Relaxed structures from a DFT study of one HCl molecule in hydrogenated amorphous carbon (a-C:H) with 36% H (modelled as C96H54)

They can include metastable forms, forms that only their symmetry keeps from distorting, and reference structures, such as a clean host or a free molecule. Many lattices were held, and may come from another functional. Learned potentials proposed many of the starting structures, and made any amorphous part.

A cell of the film with one added HCl (96 C, 1 Cl and 55 H atoms), relaxed in r2SCAN+rVV10:
152
Lattice="10.3738 -0.4074 0.0227 -0.4017 10.5563 0.1752 0.0237 0.1785 10.1646" pbc="T T T"
C 5.787 2.35 0.219
C 5.98 4.851 0.214
C 5.138 7.24 0.176
C 3.758 9.342 0.324
H 1.29 9.412 0.343
C 4.997 3.712 0.363
C 3.424 1.423 0.542
C 4.998 1.062 0.631
H 9.636 5.976 0.597
C 0.777 2.239 0.848
H 6.68 2.435 0.844
C 6.173 6.236 0.794
H 7.22 8.926 0.822
H 10.154 2.272 0.923
C 8.705 6.431 0.937
H 2.863 0.633 1.049
H 2.088 6.398 0.983
C 3.16 6.278 1.124
H 3.047 9.708 1.063
C 3.095 2.675 1.243
C 4.557 8.345 1.152
H 1.229 8.02 1.339
H 0.724 1.296 1.42
C 1.839 3.101 1.445
C 4.112 3.685 1.546
H 1.106 5.106 1.931
C 6.944 8.937 1.879
C 5.434 0.318 1.974
C 3.323 4.945 1.981
C 5.463 9.3 2.045
H 7.429 1.159 2.112
C 3.701 7.42 2.091
C 1.872 4.392 2.245
C 8.581 6.962 2.159
C 6.165 6.459 2.34
H 4.748 3.351 2.374
C 1.394 8.331 2.356
H 7.606 9.669 2.351
H 9.986 9.101 2.463
H 4.555 0.288 2.629
C 7.241 7.572 2.579
C 6.564 0.964 2.762
H 2.551 1.853 2.77
H 6.564 5.556 2.829
H 9.497 4.345 2.895
C 2.575 8.06 2.932
C 4.711 6.714 3.05
C 0.134 8.755 3.044
C 9.73 7.047 3.057
H 5.247 9.024 3.081
C 3.988 5.332 3.334
H 8.374 2.834 3.436
H 6.919 0.187 3.454
H 4.839 4.674 3.54
Cl 2.436 0.94 3.746
C 6.395 2.137 3.68
H 7.295 7.79 3.654
C 1.833 4.182 3.761
C -0.116 6.489 3.784
H 2.192 3.17 3.941
C 9.8 4.695 3.889
C 7.451 2.887 4
H 0.091 3.154 4.296
H 4.524 3.023 4.361
C 2.952 4.973 4.404
H 0.758 6.728 4.389
C 4.894 7.364 4.39
C 2.674 8.325 4.381
C 0.477 4.175 4.465
H 8.906 4.657 4.5
C 0.292 9.207 4.484
H 0.08 10.272 4.605
C 5.306 2.333 4.692
H 4.777 1.404 4.904
H 5.826 7.155 4.917
C 3.897 7.978 5.067
H 9.903 8.289 5.109
C 1.627 8.897 5.074
C 7.387 3.47 5.389
H 7.36 4.567 5.445
H 9.06 2.163 5.506
H 5.569 10.355 5.598
C 3.091 4.732 5.736
H 8.734 6.654 5.742
H 5.056 5.518 5.786
C 6.077 2.867 5.925
C 0.646 4.241 5.965
C 6.709 0.266 6.064
H 3.611 10.401 6.073
C 8.572 2.85 6.206
H 7.754 9.239 6.206
C 1.801 9.395 6.414
H 3.791 2.067 6.533
C 1.911 4.239 6.53
C 4.393 4.988 6.475
C 4.035 8.356 6.525
H 9.675 0.704 6.602
C 7.457 10.223 6.567
C 6.517 1.59 6.744
C 8.505 6.243 6.721
H 5.101 8.59 6.688
C 9.74 3.737 6.817
C 3.24 9.64 6.777
C 5.181 3.687 6.934
H -0.247 9.483 6.926
C 8.772 0.529 7.214
C 0.767 9.741 7.216
H 2.459 1.195 7.291
C 7.942 1.881 7.275
C 9.104 5.04 7.298
C 4.31 2.512 7.378
H 7.03 7.658 7.496
C 4.068 5.918 7.631
C 7.61 6.747 7.605
C 3.707 7.328 7.59
C 5.476 1.605 7.919
C 2.083 3.658 7.9
H 9.809 1.981 7.991
C 2.646 0.656 8.22
C 10.002 3.023 8.167
C 3.362 10.168 8.183
C 5.715 3.911 8.369
C 9.299 -0.061 8.547
C 5.002 0.317 8.499
C 3.357 3.016 8.479
C 0.998 3.258 8.601
C 8.634 4.881 8.556
H 8.953 9.405 8.587
C 1.019 10.351 8.57
C 7.742 2.405 8.707
C 3.371 7.713 8.85
C 6.236 2.571 8.901
C 4.022 5.495 8.917
C 7.586 5.915 8.864
C 0.364 0.672 9.107
C 8.821 3.494 9.068
C 6.436 4.999 9.099
C 4.353 4.059 9.159
C 3.004 9.075 9.25
H 8.545 0.045 9.334
C 2.747 1.782 9.293
H 8.011 1.596 9.389
H 0.915 8.304 9.355
C 1.186 2.081 9.527
H 5.621 7.892 9.466
C 1.478 9.234 9.498
C 5.009 0.127 9.821
C 3.838 6.663 9.876
H 7.536 7.787 9.875
H 0.251 0.23 10.104
H 9.019 3.468 10.143
C 7.573 6.741 10.195

A cell of the film with one added HCl (96 C, 1 Cl and 55 H atoms), relaxed in r2SCAN+rVV10:
152
Lattice="10.3738 -0.4074 0.0227 -0.4017 10.5563 0.1752 0.0237 0.1785 10.1646" pbc="T T T"
C 5.734 2.335 0.232
C 5.135 7.224 0.189
C 5.935 4.828 0.252
C 3.724 9.324 0.314
H 1.237 9.36 0.27
C 4.942 3.697 0.377
C 4.946 1.046 0.648
C 3.375 1.397 0.575
H 9.64 6.024 0.703
C 6.15 6.212 0.836
C 0.733 2.195 0.864
H 10.104 2.217 0.94
H 6.624 2.425 0.86
H 2.063 6.364 0.942
H 7.175 8.914 0.861
C 8.691 6.449 1.034
H 3 9.682 1.041
H 2.818 0.602 1.083
C 3.134 6.256 1.105
C 4.531 8.33 1.145
C 3.04 2.643 1.276
H 1.222 7.891 1.282
H 0.683 1.241 1.417
C 1.792 3.062 1.463
C 4.057 3.657 1.556
H 1.051 5.079 1.941
C 6.89 8.939 1.916
C 5.374 0.314 1.992
C 3.272 4.92 1.978
H 7.37 1.149 2.105
C 3.672 7.401 2.07
C 5.406 9.295 2.062
C 1.819 4.36 2.245
C 8.552 7.023 2.241
H 10 9.101 2.183
C 1.395 8.331 2.25
H 4.703 3.334 2.381
C 6.126 6.449 2.375
H 7.549 9.673 2.387
H 4.489 0.298 2.65
C 7.183 7.582 2.631
C 6.513 0.964 2.766
H 6.529 5.556 2.878
C 2.573 8.116 2.857
C 0.17 8.888 2.885
H 9.435 4.548 2.978
C 4.657 6.693 3.049
C 9.723 7.205 3.131
H 5.177 9.013 3.092
C 3.935 5.303 3.331
H 8.32 2.894 3.415
H 6.874 0.193 3.462
H 4.797 4.657 3.528
H 1.153 0.206 3.586
C 6.352 2.141 3.677
H 7.204 7.806 3.706
C 1.774 4.127 3.76
H 2.075 3.073 3.908
C -0.093 6.653 3.855
C 7.403 2.905 3.995
C 9.794 4.854 3.969
C 0.513 9.738 4.102
H -0.067 3.261 4.239
C 2.694 8.501 4.279
H 4.484 3.02 4.36
C 2.907 4.902 4.403
H 0.82 6.88 4.396
C 4.808 7.328 4.391
C 0.42 4.224 4.471
H 8.912 4.819 4.605
C 5.258 2.321 4.69
H 10.006 9.433 4.769
H 4.725 1.386 4.886
C 1.695 9.236 4.88
H 5.707 7.069 4.951
C 3.838 8.016 5.03
C 7.343 3.454 5.395
H 8.997 2.12 5.501
H 7.318 4.548 5.474
H 5.547 10.348 5.573
C 3.047 4.66 5.735
H 5.003 5.463 5.756
H 8.577 6.607 5.76
C 6.034 2.846 5.932
C 0.599 4.172 5.967
C 6.672 0.251 6.061
H 3.716 10.451 6.11
C 8.523 2.812 6.206
H 7.709 9.216 6.209
C 1.815 9.635 6.266
H 3.764 2.059 6.547
C 1.872 4.137 6.519
C 4.351 4.956 6.47
C 3.997 8.382 6.492
H 9.618 0.704 6.602
H 5.065 8.627 6.62
C 7.416 10.202 6.57
C 8.369 6.184 6.738
H -0.249 9.792 6.718
C 6.473 1.571 6.751
C 9.682 3.693 6.821
C 3.242 9.696 6.753
C 5.148 3.671 6.948
Cl 0.941 6.783 7.087
H 0.922 8.092 7.1
C 0.764 9.914 7.089
C 8.726 0.508 7.219
H 2.464 1.226 7.323
C 7.894 1.856 7.284
C 8.987 4.978 7.298
C 4.279 2.498 7.397
C 4.058 5.915 7.613
C 3.747 7.343 7.577
H 6.967 7.63 7.576
C 7.54 6.713 7.665
C 5.442 1.594 7.932
C 2.043 3.607 7.903
H 9.77 1.946 8.002
C 2.634 0.662 8.236
C 9.958 2.988 8.175
C 3.344 10.174 8.181
C 5.683 3.9 8.389
C 9.275 -0.094 8.538
C 4.978 0.31 8.512
C 3.323 2.999 8.498
C 1 10.361 8.521
C 0.957 3.228 8.611
C 8.573 4.831 8.572
H 8.948 9.374 8.554
C 7.7 2.371 8.723
C 3.409 7.722 8.833
C 6.196 2.555 8.916
C 4.002 5.492 8.902
C 7.557 5.881 8.924
C 0.341 0.652 9.09
C 8.783 3.451 9.087
C 6.398 4.981 9.142
C 4.312 4.052 9.166
C 2.99 9.065 9.223
H 8.526 -0.013 9.332
C 2.714 1.764 9.324
H 0.896 8.273 9.267
H 7.958 1.549 9.396
C 1.448 9.205 9.421
C 1.146 2.055 9.541
H 5.64 7.867 9.489
C 4.973 0.116 9.833
C 3.838 6.658 9.864
H 7.525 7.748 9.934
H 0.245 0.183 10.075
H 8.993 3.422 10.159
C 7.562 6.705 10.265

A cell of the film with one added HCl (96 C, 1 Cl and 55 H atoms), relaxed in r2SCAN+rVV10:
152
Lattice="10.3738 -0.4074 0.0227 -0.4017 10.5563 0.1752 0.0237 0.1785 10.1646" pbc="T T T"
C 5.155 7.165 0.22
C 5.773 2.27 0.26
C 5.983 4.774 0.278
H 1.249 9.298 0.332
C 4.992 3.635 0.414
C 3.747 9.258 0.354
C 3.398 1.342 0.579
C 4.962 0.988 0.666
H 9.669 5.984 0.708
C 0.779 2.135 0.869
H 6.665 2.342 0.886
C 6.186 6.161 0.861
H 7.185 8.894 0.888
H 10.139 2.127 0.956
H 2.106 6.301 1.015
C 8.727 6.418 1.044
H 2.839 0.549 1.089
H 3.026 9.62 1.085
C 3.177 6.183 1.161
C 4.556 8.268 1.187
C 3.073 2.587 1.288
H 1.303 7.856 1.334
H 0.762 1.171 1.403
C 1.826 3.007 1.486
C 4.098 3.588 1.588
C 6.907 8.906 1.946
C 5.352 0.266 2.021
C 3.319 4.849 2.021
H 1.101 5.025 1.983
H 7.316 1.114 2.141
C 3.726 7.323 2.121
C 5.419 9.246 2.102
C 1.861 4.298 2.287
C 8.596 6.988 2.252
C 1.462 8.248 2.323
H -0.275 9.487 2.287
H 4.732 3.25 2.416
C 6.179 6.392 2.398
H 7.559 9.643 2.415
C 7.224 7.542 2.648
H 4.449 0.23 2.652
C 6.464 0.945 2.802
H 6.603 5.503 2.891
C 2.63 7.998 2.933
H 9.483 4.481 3.005
C 0.239 8.796 2.968
C 4.728 6.617 3.09
H 5.194 8.964 3.133
C 9.754 7.142 3.159
Cl 9.532 0.77 3.389
H 8.223 3.015 3.38
C 3.994 5.23 3.368
H 6.816 0.171 3.5
H 4.849 4.574 3.565
C 6.32 2.128 3.716
H 7.253 7.762 3.723
C 1.814 4.085 3.806
C -0.107 6.596 3.92
C 7.349 2.939 4.01
H 2.1 3.027 3.968
C 9.809 4.794 4.004
H 0.886 10.545 4.021
H 8.688 0.525 4.345
H -0.007 3.237 4.346
C 0.587 9.512 4.254
H 4.455 2.953 4.442
C 2.959 4.855 4.439
C 4.911 7.245 4.438
C 2.754 8.305 4.371
C 0.465 4.21 4.528
H 0.774 6.832 4.514
H 8.923 4.727 4.632
C 5.252 2.271 4.755
H -0.298 9.602 4.889
H 4.747 1.324 4.965
H 5.834 7.007 4.969
C 1.729 8.948 5.013
C 3.93 7.89 5.098
C 7.328 3.463 5.428
H 9.039 2.185 5.519
H 7.283 4.557 5.527
H 5.571 10.303 5.622
C 3.089 4.646 5.777
H 5.054 5.431 5.828
H 8.796 6.683 5.867
C 6.046 2.813 5.974
C 0.643 4.216 6.02
C 6.716 0.228 6.072
H 3.681 10.332 6.118
C 8.544 2.843 6.234
H 7.775 9.211 6.186
C 1.838 9.381 6.386
C 4.388 4.909 6.52
C 7.484 10.199 6.544
H 9.693 0.704 6.605
H 3.788 2.004 6.586
C 1.91 4.175 6.579
C 4.051 8.277 6.558
H 5.118 8.502 6.729
C 6.513 1.539 6.775
C 8.54 6.234 6.823
C 3.271 9.574 6.803
C 9.734 3.711 6.866
H -0.219 9.47 6.856
C 5.17 3.619 6.99
C 8.787 0.503 7.205
C 0.791 9.701 7.182
H 2.479 1.126 7.32
C 7.937 1.845 7.295
C 4.307 2.443 7.432
C 9.117 5.008 7.374
C 3.715 7.251 7.625
H 7.071 7.639 7.624
C 4.072 5.841 7.669
C 7.638 6.717 7.711
C 2.083 3.586 7.941
C 5.478 1.534 7.961
H 9.802 1.931 8.009
C 2.655 0.58 8.245
C 9.998 2.967 8.201
C 3.373 10.092 8.213
C 5.717 3.844 8.422
C 9.307 -0.124 8.525
C 5.01 0.239 8.538
C 3.355 2.943 8.528
H 8.959 9.346 8.536
C 0.995 3.186 8.633
C 8.642 4.824 8.627
C 1.025 10.274 8.564
C 7.742 2.341 8.741
C 6.235 2.498 8.944
C 3.383 7.636 8.885
C 4.031 5.421 8.957
C 7.6 5.855 8.951
C 0.365 0.596 9.1
C 8.822 3.426 9.115
C 4.354 3.987 9.209
C 6.443 4.932 9.163
H 8.546 -0.036 9.307
C 2.739 1.702 9.327
H 0.92 8.209 9.312
C 3.005 8.995 9.273
H 8.02 1.52 9.406
C 1.181 2 9.544
H 5.646 7.807 9.51
C 1.469 9.143 9.485
C 4.997 0.051 9.861
C 3.854 6.585 9.914
H 7.536 7.719 9.967
H 9.027 3.381 10.187
C 7.588 6.675 10.29
H -0.161 10.699 10.266

A cell of the film with one added HCl (96 C, 1 Cl and 55 H atoms), relaxed in r2SCAN+rVV10:
152
Lattice="10.5787 -0.1327 0.0461 -0.1333 10.3757 0.0288 0.0463 0.0286 10.0844" pbc="T T T"
C 0.41 3.861 0.111
C 8.767 4.666 0.119
C 3.687 1.173 0.169
C 4.027 6.945 0.169
H 6.412 7.836 0.32
H 4.935 6.368 0.366
C 10.261 0.999 0.467
C 2.944 3.519 0.504
H 5.63 3.476 0.48
C 1.517 6.784 0.455
C 8.566 9.316 0.511
C 1.499 3.014 0.615
C 2.832 6.034 0.615
C 0.036 6.351 0.622
C 1.275 1.653 0.715
C 8.035 2.453 0.651
H 5.637 0.602 0.773
C 10.139 4.779 0.822
C 2.534 0.859 0.908
H 7.183 1.817 0.913
C 7.677 3.911 0.859
C 4.073 8.297 0.905
C 2.638 8.81 0.913
C 9.674 9.998 0.92
H 8.411 8.374 1.035
H 0.647 8.543 1.051
C 9.291 1.902 1.347
C 1.51 7.961 1.379
H 4.553 4.494 1.556
H 3.016 5.767 1.637
H 10.213 6.701 1.567
C 2.442 10.025 1.747
H 9.844 2.709 1.806
H 4.513 2.772 1.822
C 3.895 3.673 1.836
H 10.19 9.612 1.794
H 7.523 4.25 1.892
H 10.038 4.574 1.898
H 4.554 8.262 1.887
H 8.969 1.288 2.195
H 1.235 2.729 2.42
H 9.063 8.406 2.666
H 1.253 5.423 2.829
C 1.279 7.677 2.879
H 0.216 7.779 3.073
C 2.274 9.915 3.092
C 1.753 6.323 3.175
C 3.623 3.859 3.319
H 6.565 8.007 3.276
H 7.334 6.427 3.35
H 2.276 0.456 3.634
C 8.681 8.108 3.626
Cl 0.995 2.701 3.732
C 2.944 6.298 3.767
C 7.356 7.438 3.789
H 3.781 2.94 3.883
H 4.216 8.089 3.913
C 2.049 8.594 3.854
C 3.483 4.953 4.082
C 3.284 7.705 4.347
H 9.357 2.82 4.38
H 9.364 5.412 4.375
H 5.223 6.104 4.578
C 9.267 8.406 4.787
H 7.782 3.264 4.997
H 5.611 8.911 5.093
C 10.386 9.306 5.114
C 8.866 3.347 5.195
C 1.223 8.908 5.198
C 9.217 4.822 5.28
H 1.579 5.389 5.287
C 7.163 7.414 5.32
H 0.59 6.862 5.425
C 3.653 4.998 5.583
C 4.937 5.918 5.618
H 7.097 6.38 5.64
C 10.112 0.021 5.811
C 3.473 7.795 5.949
C 8.427 7.981 5.95
C 5.97 8.212 5.862
H 4.612 3.051 6.046
H 5.731 5.301 6.018
C 2.107 9.816 6.002
C 2.297 5.506 6.087
C 1.014 7.582 6.127
C 0.499 1.144 6.201
C 1.801 0.767 6.305
C 4.864 7.256 6.336
C 8.752 0.119 6.383
H 0.753 3.264 6.432
C 3.257 9.214 6.411
H 5.63 0.499 6.517
C 4.022 3.869 6.452
C 9.187 5.351 6.519
C 9.166 2.775 6.592
C 2.365 6.923 6.624
C 7.922 9.325 6.625
H 2.531 1.496 6.657
H 6.723 3.911 6.656
H 7.329 1.646 6.788
C 0.062 2.485 6.78
H 1.902 4.866 6.875
C 9.179 6.91 6.885
C 8.378 1.476 7.014
C 6.474 9.043 7.092
H 5.791 2.262 7.179
C -0.059 7.759 7.208
H 10.261 8.691 7.314
C 5.478 10.209 7.419
C 8.738 4.125 7.461
C 7.217 4.185 7.588
C 4.008 9.762 7.578
H 3.629 0.32 7.816
C 3.831 3.987 7.794
H 6.952 5.222 7.802
H 8.616 6.902 7.807
C 5.202 7.074 7.872
H 5.482 6.033 8.03
C 2.764 6.664 8.176
C 5.695 2.242 8.262
C 0.287 2.308 8.291
H 7.279 7.416 8.265
C 6.374 8.01 8.25
H 1.34 2.057 8.442
C 3.107 5.086 8.54
H 10.314 0.084 8.587
C 8.502 1.334 8.583
C 4.37 2.876 8.603
C 0.362 7.387 8.575
C 5.935 0.754 8.68
C 4.01 7.358 8.706
C 6.809 3.262 8.763
C 3.805 8.863 8.807
C 9.107 3.83 8.922
C 7.399 0.419 9.036
C 10.009 1.059 8.984
C 10.477 3.36 9.103
C 1.734 7.397 9.108
H 1.744 9.675 9.123
C 8.141 2.626 9.213
C 2.397 8.854 9.434
H 9.019 7.058 9.457
C 10.076 6.898 9.559
C 3.73 2.53 9.747
C 6.28 8.659 9.667
C 7.445 9.655 9.763
C 2.966 4.865 9.864
H 6.145 5.057 9.877
C 4.814 9.221 9.938
C 5.029 0.368 10.009
H 8.386 5.663 9.985
C 6.473 4.031 10.065

A cell of the film with one added HCl (96 C, 1 Cl and 55 H atoms), relaxed in r2SCAN+rVV10:
152
Lattice="10.5787 -0.1327 0.0461 -0.1333 10.3757 0.0288 0.0463 0.0286 10.0844" pbc="T T T"
C 0.384 3.838 0.116
C 8.741 4.648 0.121
C 3.664 1.149 0.178
C 4 6.924 0.172
H 6.388 7.815 0.32
H 4.907 6.348 0.369
C 10.242 0.98 0.47
C 2.908 3.495 0.507
H 5.599 3.466 0.479
C 1.491 6.766 0.459
C 8.541 9.296 0.51
C 1.471 2.984 0.605
C 2.804 6.014 0.62
C 0.01 6.331 0.625
C 1.246 1.639 0.723
C 8.011 2.436 0.655
H 5.622 0.575 0.777
C 10.114 4.758 0.825
C 2.51 0.841 0.911
H 7.161 1.799 0.917
C 7.651 3.893 0.861
C 4.046 8.277 0.908
C 2.612 8.792 0.916
C 9.649 9.979 0.918
H 8.387 8.353 1.03
H 0.621 8.526 1.049
C 9.271 1.885 1.35
C 1.483 7.945 1.381
H 4.52 4.468 1.562
H 2.988 5.748 1.642
H 10.185 6.682 1.57
H 4.472 2.746 1.827
H 9.839 2.684 1.807
C 3.857 3.649 1.838
H 10.166 9.585 1.788
C 2.419 10.008 1.751
H 7.496 4.234 1.893
H 10.011 4.553 1.901
H 4.528 8.242 1.89
H 8.935 1.266 2.192
H 9.025 8.394 2.665
H 1.208 5.413 2.816
C 1.247 7.664 2.881
H 0.185 7.776 3.072
C 2.262 9.892 3.098
C 1.709 6.307 3.176
C 3.587 3.836 3.322
H 6.532 7.985 3.277
H 7.307 6.407 3.35
H 2.31 0.432 3.65
C 8.648 8.093 3.625
H 0.318 1.693 3.68
Cl 1.099 2.719 3.718
C 2.896 6.273 3.775
C 7.326 7.418 3.79
H 3.778 2.923 3.887
H 4.184 8.051 3.913
C 2.023 8.573 3.858
C 3.433 4.927 4.091
H 9.369 2.824 4.379
H 9.355 5.402 4.382
C 3.249 7.678 4.351
H 5.185 6.084 4.575
C 9.237 8.389 4.785
H 7.783 3.243 4.973
H 5.581 8.888 5.093
C 10.358 9.291 5.107
C 8.862 3.334 5.194
C 1.196 8.889 5.2
C 9.205 4.811 5.285
H 1.54 5.372 5.301
C 7.134 7.393 5.321
H 0.559 6.844 5.43
C 3.616 4.975 5.589
C 4.902 5.896 5.615
H 7.069 6.359 5.642
C 10.082 0.006 5.811
C 5.94 8.191 5.862
H 5.696 5.275 6.011
C 3.444 7.774 5.952
C 8.399 7.964 5.95
C 2.078 9.794 6.009
H 4.574 3.027 6.052
C 2.263 5.487 6.097
C 0.984 7.565 6.131
C 0.469 1.121 6.217
C 1.77 0.741 6.32
C 4.835 7.234 6.337
C 8.72 0.103 6.382
H 0.73 3.235 6.436
C 3.229 9.193 6.416
H 5.601 0.48 6.52
C 3.984 3.844 6.458
C 9.161 5.337 6.525
C 9.145 2.757 6.594
C 2.334 6.905 6.63
C 7.892 9.306 6.623
H 2.498 1.467 6.681
H 6.699 3.881 6.654
H 7.302 1.633 6.789
C 0.037 2.464 6.79
H 1.869 4.849 6.888
C 9.151 6.895 6.889
C 8.35 1.46 7.015
C 6.445 9.023 7.093
H 5.761 2.241 7.184
C 10.49 7.612 7.259
H 10.232 8.677 7.32
C 5.45 10.189 7.422
C 8.711 4.108 7.463
C 7.189 4.163 7.586
C 3.981 9.742 7.582
H 3.603 0.299 7.822
C 3.799 3.966 7.799
H 6.919 5.199 7.793
H 8.588 6.888 7.811
C 5.174 7.053 7.874
H 5.453 6.011 8.033
C 2.736 6.645 8.182
C 5.668 2.223 8.267
C 0.258 2.29 8.296
H 7.25 7.394 8.265
C 6.346 7.989 8.251
H 1.309 2.04 8.451
C 3.078 5.066 8.545
H 10.288 0.066 8.589
C 8.476 1.316 8.585
C 4.341 2.856 8.61
C 0.334 7.371 8.579
C 5.908 0.734 8.684
C 3.983 7.338 8.709
C 6.782 3.242 8.765
C 3.779 8.844 8.811
C 9.08 3.812 8.924
C 7.373 0.4 9.036
C 9.982 1.041 8.987
C 10.45 3.344 9.106
C 1.707 7.38 9.112
H 1.72 9.659 9.127
C 8.115 2.608 9.215
C 2.371 8.837 9.438
H 8.992 7.039 9.46
C 10.05 6.88 9.562
C 6.254 8.639 9.668
C 3.703 2.508 9.752
C 7.42 9.635 9.761
C 2.936 4.843 9.869
H 6.125 5.042 9.875
C 4.789 9.201 9.942
C 5.007 0.347 10.018
H 8.359 5.646 9.989
C 6.447 4.015 10.066

A cell of the film with one added HCl (96 C, 1 Cl and 55 H atoms), relaxed in r2SCAN+rVV10:
152
Lattice="10.5787 -0.1327 0.0461 -0.1333 10.3757 0.0288 0.0463 0.0286 10.0844" pbc="T T T"
C 0.43 3.862 0.122
C 8.796 4.681 0.086
C 3.709 1.17 0.18
C 4.058 6.946 0.173
H 6.447 7.841 0.309
H 5.632 3.549 0.439
H 4.963 6.365 0.371
C 10.286 1.009 0.486
C 2.955 3.517 0.517
C 1.546 6.792 0.459
C 8.586 9.328 0.516
C 8.058 2.475 0.637
C 1.512 3.017 0.645
C 2.859 6.04 0.624
C 0.063 6.362 0.626
H 5.672 0.599 0.768
C 1.289 1.671 0.772
C 7.698 3.936 0.825
C 10.155 4.79 0.811
C 2.558 0.865 0.923
H 7.203 1.844 0.9
C 4.108 8.3 0.906
C 2.675 8.816 0.918
C 9.69 10.011 0.936
H 8.423 8.386 1.039
H 0.681 8.559 1.048
C 9.307 1.918 1.351
C 1.54 7.971 1.379
H 4.53 4.483 1.646
H 3.044 5.78 1.648
H 10.242 6.705 1.576
H 9.877 2.708 1.825
H 10.199 9.62 1.813
C 2.472 10.03 1.754
H 4.483 2.759 1.874
C 3.854 3.655 1.865
H 7.539 4.285 1.854
H 10.03 4.584 1.884
H 4.596 8.27 1.885
H 8.955 1.302 2.185
H 9.073 8.409 2.667
H 1.234 5.435 2.82
C 1.295 7.688 2.876
H 0.233 7.81 3.061
C 2.294 9.918 3.097
C 1.742 6.327 3.176
C 3.476 3.804 3.334
H 6.591 7.963 3.274
H 7.391 6.396 3.361
H 2.286 0.463 3.636
C 8.702 8.103 3.628
Cl 6.571 0.887 3.777
C 2.929 6.278 3.775
C 7.389 7.41 3.793
H 3.576 2.87 3.892
H 4.23 8.053 3.905
C 2.072 8.592 3.856
C 3.415 4.911 4.103
C 3.295 7.686 4.348
H 9.562 5.452 4.392
H 9.872 2.875 4.457
H 7.444 0.335 4.579
H 5.207 6.072 4.562
H 8.158 3.176 4.699
C 9.292 8.403 4.787
C 9.153 3.35 5.141
H 5.627 8.872 5.075
C 10.415 9.305 5.11
C 1.252 8.907 5.197
C 9.385 4.844 5.279
H 1.561 5.398 5.322
C 7.191 7.392 5.324
H 0.611 6.874 5.437
C 3.629 4.976 5.596
C 4.931 5.889 5.606
H 7.128 6.359 5.653
C 10.149 0.027 5.8
C 3.495 7.784 5.949
C 5.989 8.189 5.852
H 4.59 3.032 6.05
H 5.722 5.26 5.997
C 8.454 7.975 5.951
C 2.144 9.815 5.988
C 2.291 5.507 6.113
C 1.038 7.594 6.137
C 0.546 1.15 6.184
C 1.849 0.773 6.271
C 4.883 7.234 6.331
C 8.782 0.128 6.364
C 3.287 9.208 6.406
H 5.646 0.499 6.509
H 0.834 3.251 6.461
C 4.006 3.85 6.464
C 9.25 5.359 6.516
H 2.579 1.498 6.632
C 9.259 2.783 6.575
H 6.801 3.841 6.589
C 2.383 6.927 6.636
C 7.942 9.327 6.61
H 7.382 1.687 6.761
C 0.133 2.478 6.804
H 1.896 4.88 6.911
C 9.21 6.913 6.892
C 8.428 1.493 6.989
C 6.492 9.04 7.078
H 5.792 2.258 7.169
C -0.034 7.775 7.217
H 10.281 8.705 7.322
C 8.79 4.123 7.431
C 5.501 10.209 7.41
C 7.262 4.159 7.528
C 4.035 9.758 7.574
H 6.969 5.196 7.695
H 3.654 0.315 7.811
C 3.839 3.981 7.806
H 8.645 6.895 7.813
C 5.228 7.065 7.869
H 5.513 6.025 8.034
C 2.789 6.666 8.186
C 6.4 8.008 8.241
C 5.715 2.244 8.254
C 0.336 2.298 8.309
H 7.306 7.416 8.254
H 1.385 2.045 8.483
H 10.346 0.08 8.606
C 8.538 1.342 8.569
C 4.388 2.874 8.615
C 3.125 5.086 8.554
C 0.389 7.404 8.584
C 5.961 0.755 8.671
C 6.84 3.266 8.73
C 4.039 7.355 8.708
C 3.836 8.862 8.806
C 9.145 3.832 8.901
C 7.431 0.424 9.018
C 10.043 1.061 8.993
C 10.515 3.36 9.105
C 1.763 7.404 9.114
H 1.78 9.682 9.129
C 8.173 2.635 9.195
C 2.431 8.859 9.438
H 9.048 7.098 9.474
C 10.103 6.924 9.57
C 6.31 8.664 9.657
C 7.477 9.662 9.75
C 3.748 2.529 9.758
H 6.21 5.097 9.811
C 2.988 4.865 9.879
H 8.42 5.676 9.934
C 4.845 9.224 9.934
C 5.059 0.369 10.009
C 6.502 4.065 10.021
